Relaxed point defects in TeBe2As2Ge2Sn (P-4m2)

Each is one defect in a periodic cell, named by the atoms that it adds and removes. Nearby atoms may have rearranged, and its site needn't be the most stable one. Unless it was free, the lattice is the bulk crystal's, which may come from another functional.

One Ge vacancy (As16Be16Ge15Sn8Te8), relaxed in r2SCAN+rVV10:
63
Lattice="-8.0141 -8.0141 0 8.0141 -8.0141 0 0 24.0423 11.1846" pbc="T T T"
Te -0.039 -8.013 0.024
Te 4.007 -8.013 0.049
Te 7.987 -8.013 0.007
Te -4.081 -8.013 0.062
Be -0.043 -2.082 1.362
Be -0.043 2.084 1.362
Be -0.039 -9.996 1.451
Be -4.062 -6.001 1.457
Be -0.039 -6.03 1.451
Be 3.977 -6.012 1.451
Be -4.037 -2 1.451
Be 3.952 -2.012 1.457
As 1.914 -2.072 2.5
As -2.005 -2 2.508
As -2.005 2.001 2.508
As 1.914 2.074 2.5
As -2.043 -5.996 2.557
As 1.963 -6.015 2.556
As -6.051 -1.997 2.556
As 5.971 -2.017 2.557
Ge -2.02 -3.966 4.01
Ge 1.934 -4.005 4.011
Ge -5.924 0.001 4.015
Ge -1.567 0.001 3.957
Ge 5.864 0.001 4.011
Ge -2.02 3.968 4.01
Ge 1.934 4.006 4.011
Sn 1.324 0.001 4.079
Sn -3.753 0.001 5.554
Sn 3.747 0.001 5.617
Sn -4.049 4.009 5.602
Sn 3.965 4.006 5.602
Sn -0.031 8.015 5.596
Sn -0.041 -3.698 5.663
Sn -0.041 3.7 5.663
Ge -0.03 1.443 7.221
Ge -0.034 5.892 7.188
Ge -4.056 6.016 7.227
Ge 4.01 6.03 7.199
Ge -4.056 10.013 7.227
Ge 4.01 9.999 7.199
Ge -0.034 10.138 7.188
Ge -0.03 14.586 7.221
As 1.977 6.013 8.646
As 1.977 10.017 8.646
As -2.029 6.004 8.665
As -6.058 9.963 8.68
As -2.029 10.025 8.665
As 5.99 9.961 8.675
As -2.024 14.083 8.675
As 1.956 14.081 8.68
Be -6.057 12.009 9.742
Be -2.024 12.043 9.743
Be 1.957 12.035 9.742
Be 5.99 12.001 9.743
Be -2.014 8.015 9.769
Be 1.954 8.015 9.761
Be -2.103 16.029 9.842
Be 2.027 16.029 9.841
Te -0.04 12.071 11.147
Te -0.04 19.987 11.147
Te 3.974 12.025 11.177
Te 3.974 20.032 11.177
